Relaxed structures from a DFT study of Zn on Si's site in Si3N4 (P63/m)

They can include metastable forms and reference structures, such as a clean host or a free molecule. Learned potentials proposed many of the starting structures, and made any amorphous part.

A periodic cell (N96Si71Zn, net moment 2 μB), relaxed in HSE06:
168
Lattice="0 -13.173 0 11.4082 -6.5865 0 -3.8027 6.5865 11.6245" pbc="T T T"
N 8.619 -15.344 0.72
Si 5.393 -14.692 0.726
Si 10.027 -14.331 0.725
N 5.207 -12.963 0.736
N 1.368 -11.217 0.686
N 8.982 -11.201 0.721
Si -0.216 -10.502 0.718
Si 7.396 -10.502 0.727
N 0.001 -8.783 0.72
N 4.821 -8.769 0.738
N 7.606 -8.788 0.732
Si 1.588 -8.106 0.727
Si 9.194 -8.103 0.721
Si 6.227 -7.748 0.737
N 1.403 -6.381 0.727
N 9.004 -6.381 0.717
N 5.172 -4.623 0.741
Si 3.59 -3.916 0.728
N 1.02 -2.174 0.715
N 3.805 -2.201 0.72
Si 2.427 -1.157 0.705
N 10.32 -17.534 2.143
Si 7.82 -15.85 2.174
N 6.235 -15.141 2.174
N 2.416 -13.392 2.159
N 9.991 -13.374 2.172
Si 5.183 -12.013 2.188
Si 2.172 -11.658 2.165
Si 9.828 -11.652 2.166
N 6.593 -10.998 2.188
Si 4.004 -9.25 2.19
N 2.428 -8.541 2.18
N 10.036 -8.549 2.172
N 6.212 -6.79 2.181
Si 1.383 -5.437 2.18
Si 8.969 -5.423 2.167
Si 6.009 -5.07 2.185
N 0.008 -4.391 2.166
N 2.786 -4.417 2.184
N 7.587 -4.388 2.178
Si 0.203 -2.677 2.16
N 3.795 -10.975 2.251
N 1.272 -11.171 3.466
N 8.611 -15.335 3.629
Si 5.406 -14.704 3.626
Si 10.014 -14.314 3.63
N 5.223 -12.973 3.639
N 9.014 -11.183 3.617
Si -0.242 -10.485 3.601
Si 7.434 -10.492 3.621
N -0.024 -8.76 3.633
N 7.623 -8.777 3.633
N 4.83 -8.72 3.625
Si 1.572 -8.117 3.631
Si 9.212 -8.091 3.63
Si 6.253 -7.729 3.633
N 1.408 -6.383 3.635
N 9.017 -6.37 3.626
N 5.176 -4.636 3.642
Si 3.598 -3.936 3.634
N 1.009 -2.185 3.618
N 3.822 -2.219 3.608
Si 2.429 -1.215 3.572
Si 5.305 -12.037 5.084
Zn 2.154 -11.581 5.086
N 6.691 -11.032 5.083
N 3.981 -10.904 5.087
Si 4.04 -9.159 5.089
N 2.43 -8.546 5.087
N -1.432 -6.776 5.08
N 6.219 -6.792 5.09
Si 1.382 -5.439 5.088
Si 8.997 -5.418 5.084
Si -1.582 -5.056 5.08
Si 6.023 -5.07 5.091
N 0.011 -4.39 5.085
N 2.784 -4.411 5.089
N 7.604 -4.389 5.085
Si 0.215 -2.679 5.086
Si 7.82 -2.677 5.082
N -1.359 -1.955 5.085
N 6.226 -1.978 5.084
N 2.451 -0.373 5.086
N -1.037 2.206 5.084
N 8.611 -15.335 6.535
N 5.223 -12.973 6.53
N 9.015 -11.182 6.542
Si 7.434 -10.491 6.544
N -0.024 -8.76 6.532
N 7.623 -8.776 6.54
Si 1.572 -8.118 6.543
Si 9.213 -8.091 6.541
Si -1.394 -7.728 6.53
Si 6.253 -7.728 6.549
N 1.409 -6.383 6.541
N 9.017 -6.37 6.542
N 5.176 -4.636 6.54
Si 3.598 -3.936 6.544
Si 5.405 -1.531 6.542
Si -0.242 -10.485 6.567
N 4.83 -8.718 6.553
N 1.009 -2.186 6.554
N 3.822 -2.219 6.566
Si 2.428 -1.215 6.6
N 1.273 -11.17 6.706
N 3.795 -10.974 7.923
Si 5.184 -12.012 7.981
N 6.593 -10.997 7.977
Si 4.005 -9.249 7.988
N 2.429 -8.54 7.995
N -1.414 -6.788 7.987
N 6.211 -6.789 8.002
Si 1.384 -5.438 7.996
Si -1.58 -5.067 7.991
Si 6.008 -5.069 7.998
N 0.009 -4.392 8.006
N 2.786 -4.418 7.996
N 7.586 -4.387 7.99
Si 0.203 -2.678 8.012
Si 7.819 -2.676 7.99
N -1.371 -1.962 7.998
N 6.233 -1.968 7.995
N 2.414 -0.219 8.013
Si -2.44 1.163 8.001
Si 2.172 1.515 8.007
N -1.089 2.225 8.024
Si 7.397 -10.501 9.438
N 0.002 -8.786 9.443
N 4.82 -8.767 9.441
N 7.606 -8.786 9.442
Si 1.589 -8.107 9.447
Si -1.378 -7.747 9.432
Si 6.226 -7.746 9.448
N -2.425 -4.613 9.431
N 5.17 -4.622 9.447
Si -2.214 -1.517 9.449
Si 5.392 -1.517 9.443
N -2.405 0.205 9.45
N 5.205 0.211 9.432
Si -0.217 2.669 9.449
N -2.789 4.419 9.441
N 1.405 -6.381 9.451
Si 3.59 -3.915 9.451
N 1.021 -2.18 9.458
N 3.804 -2.201 9.455
Si 2.425 -1.158 9.466
N 1.368 1.954 9.487
Si 5.182 -12.016 10.89
N 3.798 -10.977 10.885
N 6.583 -10.998 10.882
Si 4.01 -9.26 10.895
N 2.428 -8.551 10.899
N -1.399 -6.796 10.88
N 6.194 -6.794 10.897
Si 1.377 -5.432 10.903
Si -1.595 -5.073 10.881
Si 6.013 -5.069 10.895
N -0.003 -4.392 10.916
N 2.781 -4.414 10.903
N 7.601 -4.389 10.892
Si 0.208 -2.676 10.909
Si 7.814 -2.672 10.889
N -1.373 -1.966 10.9
N 6.229 -1.964 10.894
N 2.398 -0.212 10.916
Si -2.426 1.157 10.9
Si 2.207 1.513 10.918
N -1.026 2.177 10.908

A periodic cell (N96Si71Zn, charge +1, net moment 1 μB), relaxed in HSE06:
168
Lattice="0 -13.173 0 11.4082 -6.5865 0 -3.8027 6.5865 11.6245" pbc="T T T"
N 8.626 -15.345 0.707
Si 5.392 -14.701 0.727
Si 10.027 -14.328 0.717
N 1.407 -11.204 0.741
N 8.989 -11.202 0.719
Si -0.213 -10.497 0.736
Si 7.416 -10.495 0.718
N 0.002 -8.783 0.723
N 7.615 -8.787 0.733
Si 1.581 -8.102 0.721
Si 9.205 -8.099 0.718
Si 6.248 -7.742 0.74
N 1.404 -6.382 0.729
N 9.009 -6.381 0.712
N 5.172 -4.616 0.738
Si 3.589 -3.918 0.729
N 1.019 -2.17 0.721
N 3.804 -2.198 0.726
Si 2.426 -1.162 0.709
N 5.193 -12.945 0.761
N 4.827 -8.787 0.759
N 10.313 -17.532 2.148
Si 7.837 -15.856 2.162
N 6.24 -15.176 2.155
N 2.436 -13.393 2.177
N 9.988 -13.371 2.168
Si 5.289 -12.062 2.228
Si 2.096 -11.704 2.246
Si 9.827 -11.65 2.17
N 6.612 -10.98 2.188
Si 4.024 -9.133 2.228
N 2.416 -8.56 2.18
N 10.042 -8.546 2.172
N 6.253 -6.765 2.163
Si 1.381 -5.438 2.183
Si 8.967 -5.428 2.165
Si 6.017 -5.051 2.178
N 0.007 -4.391 2.176
N 2.784 -4.422 2.184
N 7.597 -4.386 2.176
Si 0.207 -2.678 2.166
N 3.861 -10.95 2.781
N 1.21 -11.206 3.518
N 8.608 -15.333 3.626
Si 5.429 -14.769 3.618
Si 10.003 -14.306 3.629
N 5.32 -13.047 3.614
N 9.007 -11.182 3.627
Si -0.285 -10.477 3.621
Si 7.443 -10.465 3.633
N -0.038 -8.76 3.631
N 7.631 -8.759 3.632
N 4.834 -8.564 3.606
Si 1.549 -8.119 3.633
Si 9.227 -8.084 3.632
Si 6.299 -7.668 3.628
N 1.41 -6.388 3.637
N 9.02 -6.368 3.629
N 5.181 -4.637 3.64
Si 3.597 -3.952 3.635
N 1.013 -2.183 3.626
N 3.829 -2.235 3.609
Si 2.441 -1.233 3.591
N 3.975 -10.909 4.355
Si 5.291 -12.039 4.986
Si 4.033 -9.159 4.986
Zn 2.166 -11.581 5.105
N 6.647 -11 5.082
N 2.42 -8.576 5.076
N -1.433 -6.775 5.082
N 6.239 -6.776 5.102
Si 1.38 -5.44 5.092
Si 8.987 -5.423 5.094
Si -1.583 -5.057 5.089
Si 6.024 -5.059 5.097
N 0.009 -4.391 5.094
N 2.782 -4.413 5.09
N 7.604 -4.388 5.084
Si 0.214 -2.68 5.094
Si 7.829 -2.681 5.086
N -1.359 -1.956 5.09
N 6.228 -2 5.091
N 2.477 -0.368 5.093
N -1.06 2.216 5.103
N 8.613 -15.335 6.537
N 5.162 -12.926 6.468
N 9.005 -11.19 6.549
N -0.022 -8.759 6.531
N 4.824 -8.821 6.48
N 7.617 -8.786 6.537
Si 1.573 -8.12 6.542
Si 9.206 -8.094 6.544
Si 6.236 -7.757 6.526
Si -1.394 -7.727 6.533
N 1.412 -6.386 6.543
N 9.013 -6.375 6.548
N 5.17 -4.632 6.539
Si 3.595 -3.932 6.544
Si 5.393 -1.508 6.522
Si -0.242 -10.482 6.573
Si 7.424 -10.499 6.551
N 1.007 -2.188 6.561
N 3.816 -2.211 6.563
Si 2.421 -1.213 6.609
N 1.291 -11.15 6.703
N 3.783 -10.981 7.901
Si 5.172 -12.005 7.963
N 6.596 -11.012 7.984
Si 3.995 -9.268 7.962
N 2.435 -8.529 7.99
N -1.415 -6.788 7.992
N 6.17 -6.814 7.978
Si 1.384 -5.437 7.999
Si -1.584 -5.069 8.003
Si 6 -5.083 7.99
N 0.005 -4.394 8.027
N 2.784 -4.415 7.996
N 7.577 -4.389 7.99
Si 0.198 -2.679 8.019
Si 7.809 -2.671 7.986
N -1.376 -1.966 8.002
N 6.231 -1.93 7.976
N 2.398 -0.222 8.021
Si -2.442 1.166 8.003
Si 2.169 1.514 8.015
N -1.082 2.219 8.026
Si 7.402 -10.507 9.446
N 0.004 -8.782 9.446
N 4.817 -8.785 9.418
N 7.603 -8.79 9.441
Si 1.589 -8.1 9.445
Si 6.216 -7.756 9.436
Si -1.381 -7.748 9.435
N 5.171 -4.627 9.442
Si 3.595 -3.915 9.446
Si -2.219 -1.515 9.448
Si 5.391 -1.507 9.435
N 5.195 0.218 9.42
N -2.792 4.418 9.439
N 1.399 -6.371 9.463
N -2.412 -4.61 9.456
N 1.018 -2.192 9.472
N 3.804 -2.2 9.454
Si 2.421 -1.163 9.47
N -2.411 0.205 9.451
N 1.369 1.959 9.49
Si -0.216 2.672 9.453
Si 5.186 -12.015 10.885
N 3.8 -10.978 10.884
N 6.605 -11.014 10.897
Si 4.01 -9.261 10.883
N 2.432 -8.532 10.899
N -1.401 -6.796 10.891
N 6.192 -6.799 10.885
Si 1.388 -5.424 10.913
Si -1.59 -5.078 10.909
Si 6.017 -5.073 10.889
N 2.788 -4.411 10.906
N 7.602 -4.388 10.898
Si 0.201 -2.671 10.921
Si 7.814 -2.672 10.888
N -1.374 -1.965 10.903
N 6.231 -1.96 10.886
N 2.386 -0.217 10.919
Si -2.426 1.158 10.901
Si 2.207 1.513 10.918
N -1.027 2.179 10.91
N 0.002 -4.39 11.015

A periodic cell (N96Si71Zn, charge -2), relaxed in HSE06:
168
Lattice="0 -13.173 0 11.4082 -6.5865 0 -3.8027 6.5865 11.6245" pbc="T T T"
Si 11.169 -17.094 0.725
N 8.526 -15.304 0.73
Si 5.387 -14.712 0.732
Si 9.999 -14.353 0.727
N 5.248 -12.99 0.73
N 1.364 -11.222 0.726
N 8.992 -11.188 0.727
Si 7.403 -10.501 0.728
N -0.181 -8.862 0.724
N 4.833 -8.797 0.728
N 7.605 -8.784 0.725
Zn 1.623 -8.158 0.726
Si 9.19 -8.098 0.721
Si 6.205 -7.759 0.728
N 8.981 -6.381 0.723
N 1.385 -6.234 0.727
N 5.159 -4.629 0.727
Si 3.568 -3.916 0.727
N 1.014 -2.165 0.723
N 3.794 -2.196 0.73
Si 2.42 -1.147 0.725
N 10.389 -17.643 2.194
Si 7.794 -15.848 2.181
N 6.2 -15.169 2.197
N 2.401 -13.374 2.179
N 9.969 -13.372 2.181
Si 5.201 -12.036 2.178
Si 9.822 -11.652 2.183
Si 2.221 -11.633 2.174
N 3.832 -11.012 2.179
N 6.605 -11.013 2.181
Si 4.028 -9.282 2.212
N 10.038 -8.528 2.17
N 6.187 -6.802 2.185
Si 1.373 -5.418 2.166
Si 8.972 -5.438 2.182
Si 5.999 -5.077 2.18
N -0.017 -4.361 2.223
N 2.777 -4.373 2.201
N 7.59 -4.396 2.182
Si 0.207 -2.664 2.179
N 2.512 -8.648 2.366
N 8.621 -15.35 3.628
Si 5.387 -14.697 3.645
Si 10.041 -14.332 3.618
N 5.229 -12.974 3.64
N 1.369 -11.227 3.637
N 8.98 -11.198 3.639
Si -0.208 -10.499 3.621
Si 7.397 -10.498 3.635
N 7.623 -8.785 3.627
Si 1.621 -8.112 3.645
Si 9.203 -8.101 3.623
Si 6.239 -7.751 3.642
N 1.398 -6.372 3.641
N 8.986 -6.384 3.638
N 5.171 -4.619 3.639
Si 3.587 -3.904 3.641
N 1.017 -2.158 3.631
Si 2.421 -1.144 3.631
N 0.006 -8.786 3.657
N 4.894 -8.816 3.668
N 3.798 -2.188 3.658
Si 5.184 -12.014 5.084
Si 2.211 -11.651 5.083
N 3.802 -10.976 5.092
N 6.593 -11.005 5.089
Si 4.016 -9.254 5.092
N 2.441 -8.538 5.136
N -1.412 -6.792 5.081
N 6.199 -6.791 5.092
Si 1.378 -5.436 5.083
Si 8.983 -5.426 5.083
Si -1.59 -5.066 5.085
Si 6.014 -5.067 5.087
N 0 -4.386 5.1
N 2.782 -4.408 5.096
N 7.603 -4.385 5.082
Si 0.215 -2.672 5.081
Si 7.822 -2.672 5.081
N -1.366 -1.959 5.068
N 6.233 -1.973 5.093
N 2.404 -0.203 5.09
N -1.02 2.175 5.083
N 8.629 -15.344 6.534
N 5.211 -12.967 6.536
N 1.371 -11.207 6.539
N 8.981 -11.204 6.538
Si -0.213 -10.495 6.533
Si 7.397 -10.497 6.541
N 0.004 -8.78 6.547
N 7.61 -8.781 6.522
Si 9.202 -8.098 6.518
Si -1.373 -7.737 6.533
Si 6.228 -7.742 6.547
N 9.005 -6.373 6.53
N 5.179 -4.617 6.54
Si 3.592 -3.914 6.544
N 1.029 -2.177 6.529
N 3.808 -2.197 6.548
Si 5.397 -1.518 6.542
Si 2.426 -1.156 6.537
N 4.83 -8.767 6.554
Si 1.597 -8.099 6.557
N 1.402 -6.374 6.55
N -1.363 -1.949 7.94
Si 5.182 -12.015 7.988
N 3.801 -10.975 7.99
N 6.588 -11.002 7.989
Si 4.017 -9.259 8.002
N 2.43 -8.558 8.007
N -1.403 -6.788 7.985
N 6.193 -6.793 7.998
Si 1.377 -5.425 7.999
Si -1.592 -5.062 7.994
Si 6.017 -5.068 7.995
N -0.002 -4.386 7.995
N 2.79 -4.418 7.994
N 7.606 -4.386 7.975
Si 0.213 -2.666 7.99
Si 7.823 -2.674 7.988
N 6.24 -1.963 7.99
N 2.401 -0.204 7.989
Si -2.423 1.151 7.996
Si 2.21 1.52 7.991
N -1.022 2.182 7.983
N -0.005 -8.773 9.429
N 7.611 -8.787 9.417
Si 1.584 -8.109 9.447
Si -1.381 -7.729 9.443
N 1.423 -6.385 9.445
N -2.434 -4.64 9.44
N 5.178 -4.611 9.439
Si 3.595 -3.912 9.446
N 1.091 -2.227 9.414
N 3.822 -2.199 9.446
Si -2.182 -1.525 9.432
Si 5.402 -1.517 9.442
Si 2.438 -1.165 9.439
N -2.405 0.214 9.439
N 5.187 0.201 9.432
N 1.368 1.966 9.44
Si -0.216 2.684 9.437
N -2.787 4.429 9.437
Si 7.398 -10.5 9.453
N 4.82 -8.766 9.457
Si 6.237 -7.747 9.462
N -1.292 -2.062 10.711
Si 5.169 -12.025 10.89
N 6.586 -11.057 10.88
N 3.787 -10.983 10.894
Si 3.991 -9.262 10.903
N 2.397 -8.582 10.893
N -1.403 -6.787 10.896
N 6.166 -6.786 10.898
Si 1.398 -5.449 10.906
Si 6.019 -5.066 10.896
Si -1.582 -5.046 10.903
N 0.029 -4.425 10.905
N 2.802 -4.427 10.9
N 7.589 -4.361 10.853
Si 0.225 -2.695 10.868
Si 7.813 -2.665 10.891
N 6.235 -1.942 10.896
N 2.385 -0.215 10.895
Si -2.429 1.168 10.913
Si 2.196 1.51 10.898
N -1.025 2.213 10.877

A periodic cell (N96Si71Zn, net moment 2 μB), relaxed in HSE06:
168
Lattice="0 -13.173 0 11.4082 -6.5865 0 -3.8027 6.5865 11.6245" pbc="T T T"
N 8.62 -15.343 0.719
Si 5.394 -14.691 0.724
Si 10.028 -14.331 0.724
N 5.207 -12.962 0.735
N 1.368 -11.217 0.684
N 8.982 -11.2 0.72
Si -0.216 -10.502 0.717
Si 7.396 -10.502 0.726
N 0.001 -8.783 0.719
N 4.822 -8.769 0.737
N 7.606 -8.788 0.731
Si 1.589 -8.105 0.725
Si 9.194 -8.103 0.72
Si 6.227 -7.748 0.735
N 1.404 -6.381 0.725
N 9.004 -6.38 0.715
N 5.172 -4.623 0.74
Si 3.591 -3.915 0.727
N 1.02 -2.174 0.714
N 3.806 -2.2 0.719
Si 2.428 -1.157 0.704
N 10.32 -17.534 2.142
Si 7.821 -15.849 2.172
N 6.235 -15.14 2.173
N 2.416 -13.391 2.158
N 9.991 -13.374 2.17
Si 5.184 -12.012 2.186
Si 2.173 -11.658 2.163
Si 9.829 -11.652 2.165
N 3.796 -10.974 2.249
N 6.594 -10.998 2.186
Si 4.004 -9.25 2.189
N 2.429 -8.54 2.178
N 10.036 -8.548 2.17
N 6.213 -6.79 2.18
Si 1.384 -5.437 2.179
Si 8.97 -5.423 2.165
Si 6.009 -5.069 2.184
N 0.009 -4.39 2.164
N 2.786 -4.416 2.182
N 7.588 -4.388 2.176
Si 0.204 -2.676 2.159
N 1.273 -11.171 3.465
N 8.611 -15.335 3.628
Si 5.407 -14.704 3.625
Si 10.014 -14.313 3.629
N 5.224 -12.973 3.637
N 9.015 -11.182 3.615
Si -0.242 -10.484 3.6
Si 7.435 -10.491 3.62
N -0.023 -8.759 3.632
N 7.624 -8.776 3.632
N 4.83 -8.719 3.624
Si 1.573 -8.117 3.63
Si 9.213 -8.091 3.628
Si 6.254 -7.729 3.631
N 1.409 -6.382 3.633
N 9.018 -6.37 3.625
N 5.177 -4.635 3.641
Si 3.599 -3.936 3.633
N 1.01 -2.184 3.617
N 3.823 -2.218 3.607
Si 2.429 -1.214 3.57
Si 5.306 -12.036 5.083
Zn 2.155 -11.581 5.084
N 6.692 -11.031 5.081
N 3.982 -10.904 5.086
Si 4.041 -9.158 5.088
N 2.431 -8.546 5.086
N -1.431 -6.775 5.079
N 6.22 -6.791 5.089
Si 1.383 -5.439 5.086
Si 8.997 -5.418 5.083
Si -1.581 -5.056 5.078
Si 6.023 -5.07 5.089
N 0.011 -4.389 5.084
N 2.785 -4.41 5.088
N 7.605 -4.389 5.083
Si 0.216 -2.678 5.084
Si 7.821 -2.677 5.081
N -1.358 -1.954 5.084
N 6.227 -1.978 5.083
N 2.452 -0.373 5.084
N -1.037 2.207 5.083
N 8.611 -15.335 6.534
N 5.223 -12.973 6.528
N 9.015 -11.182 6.541
Si 7.435 -10.491 6.543
N -0.023 -8.76 6.531
N 7.624 -8.776 6.539
Si 1.573 -8.117 6.541
Si 9.213 -8.09 6.539
Si -1.393 -7.727 6.529
Si 6.254 -7.728 6.547
N 1.41 -6.382 6.54
N 9.017 -6.37 6.541
N 5.176 -4.636 6.538
Si 3.599 -3.936 6.543
Si 5.406 -1.531 6.541
Si -0.241 -10.485 6.566
N 4.83 -8.718 6.551
N 1.01 -2.186 6.552
N 3.822 -2.219 6.564
Si 2.429 -1.214 6.598
N 1.273 -11.17 6.704
N 3.796 -10.974 7.922
Si 5.185 -12.011 7.979
N 6.594 -10.997 7.976
Si 4.006 -9.249 7.987
N 2.43 -8.54 7.993
N -1.413 -6.788 7.986
N 6.211 -6.789 8
Si 1.384 -5.438 7.995
Si -1.579 -5.066 7.99
Si 6.008 -5.069 7.997
N 0.009 -4.392 8.005
N 2.787 -4.417 7.995
N 7.587 -4.387 7.988
Si 0.204 -2.678 8.011
Si 7.82 -2.676 7.989
N -1.371 -1.962 7.997
N 6.234 -1.968 7.993
N 2.414 -0.219 8.011
Si -2.44 1.164 8
Si 2.173 1.516 8.006
N -1.089 2.225 8.022
Si 7.397 -10.501 9.437
N 0.003 -8.785 9.441
N 4.821 -8.766 9.439
N 7.606 -8.785 9.441
Si 1.589 -8.107 9.446
Si -1.377 -7.746 9.431
Si 6.227 -7.745 9.447
N -2.424 -4.613 9.429
N 5.171 -4.622 9.445
Si 3.59 -3.915 9.45
Si -2.213 -1.516 9.448
Si 5.393 -1.517 9.442
N -2.404 0.206 9.448
N 5.205 0.211 9.431
Si -0.216 2.67 9.448
N -2.789 4.42 9.44
N 1.406 -6.381 9.45
N 1.021 -2.179 9.457
N 3.804 -2.2 9.454
Si 2.425 -1.157 9.464
N 1.369 1.955 9.485
Si 5.182 -12.015 10.888
N 3.799 -10.977 10.883
N 6.583 -10.998 10.881
Si 4.011 -9.26 10.894
N 2.429 -8.55 10.898
N -1.399 -6.795 10.879
N 6.195 -6.794 10.896
Si 1.377 -5.432 10.902
Si -1.595 -5.072 10.879
Si 6.013 -5.069 10.893
N -0.002 -4.391 10.915
N 2.781 -4.414 10.901
N 7.601 -4.388 10.891
Si 0.208 -2.675 10.908
Si 7.815 -2.672 10.888
N -1.373 -1.965 10.899
N 6.23 -1.964 10.893
N 2.398 -0.212 10.914
Si -2.426 1.157 10.899
Si 2.207 1.513 10.916
N -1.025 2.177 10.906

A periodic cell (N96Si71Zn, charge -1, net moment 1 μB), relaxed in HSE06:
168
Lattice="0 -13.173 0 11.4082 -6.5865 0 -3.8027 6.5865 11.6245" pbc="T T T"
N 8.619 -15.346 0.72
Si 5.392 -14.695 0.727
Si 10.027 -14.332 0.726
N 5.212 -12.965 0.735
N 1.371 -11.217 0.686
N 8.981 -11.2 0.718
Si -0.211 -10.504 0.722
Si 7.395 -10.5 0.726
N 0.002 -8.783 0.721
N 4.823 -8.77 0.734
N 7.609 -8.787 0.731
Si 1.591 -8.106 0.724
Si 9.198 -8.105 0.724
Si 6.228 -7.749 0.728
N 1.399 -6.383 0.721
N 9.008 -6.382 0.718
N 5.173 -4.625 0.739
Si 3.589 -3.915 0.728
N 1.021 -2.179 0.717
N 3.804 -2.201 0.713
Si 2.425 -1.153 0.728
N 10.319 -17.532 2.144
Si 7.816 -15.851 2.174
N 6.234 -15.145 2.172
N 2.408 -13.388 2.175
N 9.98 -13.373 2.17
Si 5.187 -12.017 2.19
Si 2.173 -11.657 2.176
Si 9.826 -11.65 2.165
N 3.801 -10.975 2.245
N 6.594 -10.995 2.184
Si 4.005 -9.253 2.187
N 10.041 -8.553 2.173
N 2.434 -8.531 2.175
N 6.213 -6.794 2.176
Si 1.381 -5.44 2.178
Si 8.971 -5.423 2.168
Si 6.006 -5.072 2.185
N 0.005 -4.398 2.157
N 2.787 -4.43 2.178
N 7.587 -4.391 2.177
Si 0.216 -2.682 2.171
N 1.287 -11.104 3.453
N 8.607 -15.336 3.63
Si 5.391 -14.713 3.627
Si 10.004 -14.307 3.633
N 5.249 -12.977 3.632
N 9.011 -11.18 3.616
Si -0.237 -10.472 3.6
Si 7.428 -10.493 3.624
N 7.624 -8.777 3.632
N -0.033 -8.746 3.634
N 4.829 -8.722 3.624
Si 1.57 -8.12 3.629
Si 9.218 -8.094 3.631
Si 6.252 -7.732 3.63
N 1.402 -6.384 3.632
N 9.02 -6.372 3.626
N 5.174 -4.644 3.64
Si 3.594 -3.928 3.63
N 1.026 -2.21 3.613
N 3.82 -2.23 3.589
Si 2.433 -1.176 3.645
Si 5.285 -12.048 5.084
Zn 2.111 -11.639 5.085
N 6.679 -11.031 5.083
N 3.965 -10.911 5.085
Si 4.033 -9.172 5.087
N 2.431 -8.536 5.085
N -1.448 -6.77 5.082
N 6.221 -6.795 5.088
Si 1.382 -5.438 5.086
Si 9.002 -5.416 5.083
Si 6.019 -5.073 5.089
Si -1.581 -5.048 5.08
N 0.009 -4.39 5.084
N 2.789 -4.423 5.087
N 7.604 -4.392 5.084
Si 0.235 -2.671 5.085
Si 7.812 -2.677 5.083
N -1.355 -1.957 5.084
N 6.222 -1.985 5.085
N 2.444 -0.355 5.085
N -1.034 2.21 5.084
N 8.606 -15.336 6.536
N 5.249 -12.976 6.537
N 9.011 -11.18 6.544
Si 7.429 -10.493 6.542
N 7.624 -8.777 6.54
N -0.033 -8.747 6.53
N 4.829 -8.722 6.549
Si 1.57 -8.12 6.541
Si 9.218 -8.094 6.538
Si -1.404 -7.721 6.531
Si 6.252 -7.732 6.545
N 1.403 -6.384 6.541
N 9.019 -6.372 6.54
N 5.173 -4.644 6.538
Si 3.594 -3.927 6.544
Si 5.39 -1.539 6.542
Si 2.432 -1.176 6.525
Si -0.237 -10.473 6.568
N 1.026 -2.211 6.558
N 3.82 -2.23 6.583
N 1.288 -11.103 6.718
N 3.802 -10.975 7.928
Si 5.188 -12.016 7.979
N 6.594 -10.993 7.981
Si 4.005 -9.252 7.986
N 2.434 -8.53 7.995
N -1.424 -6.788 7.992
N 6.211 -6.792 8
Si 1.382 -5.442 7.995
Si -1.582 -5.066 7.993
Si 6.005 -5.07 7.993
N 0.006 -4.399 8.013
N 2.787 -4.43 7.998
N 7.586 -4.39 7.989
Si 0.216 -2.684 7.999
Si 7.816 -2.677 7.991
N -1.367 -1.966 7.996
N 6.232 -1.973 7.997
N 2.407 -0.215 7.995
Si -2.439 1.164 7.998
Si 2.174 1.517 7.996
N -1.09 2.225 8.022
Si 7.398 -10.501 9.44
N 0.003 -8.787 9.439
N 4.822 -8.767 9.441
N 7.609 -8.785 9.444
Si 1.59 -8.108 9.446
Si -1.378 -7.748 9.438
Si 6.227 -7.747 9.447
N -2.425 -4.614 9.435
N 5.169 -4.624 9.445
Si 3.587 -3.913 9.447
Si -2.208 -1.518 9.444
Si 5.391 -1.52 9.442
Si 2.423 -1.153 9.441
N -2.403 0.204 9.446
N 5.211 0.21 9.434
Si -0.211 2.667 9.445
N -2.789 4.416 9.443
N 1.402 -6.384 9.454
N 1.023 -2.184 9.455
N 3.803 -2.2 9.46
N 1.372 1.955 9.486
Si 5.184 -12.017 10.89
N 3.8 -10.98 10.887
N 6.584 -10.997 10.885
Si 4.011 -9.263 10.895
N 2.43 -8.552 10.899
N -1.401 -6.799 10.888
N 6.194 -6.795 10.897
Si 1.377 -5.434 10.904
Si -1.595 -5.077 10.884
Si 6.013 -5.069 10.893
N -0.002 -4.393 10.916
N 2.781 -4.415 10.901
N 7.601 -4.39 10.888
Si 0.211 -2.677 10.903
Si 7.817 -2.673 10.893
N -1.37 -1.965 10.897
N 6.231 -1.966 10.895
N 2.398 -0.215 10.906
Si -2.425 1.157 10.897
Si 2.207 1.509 10.914
N -1.024 2.174 10.904
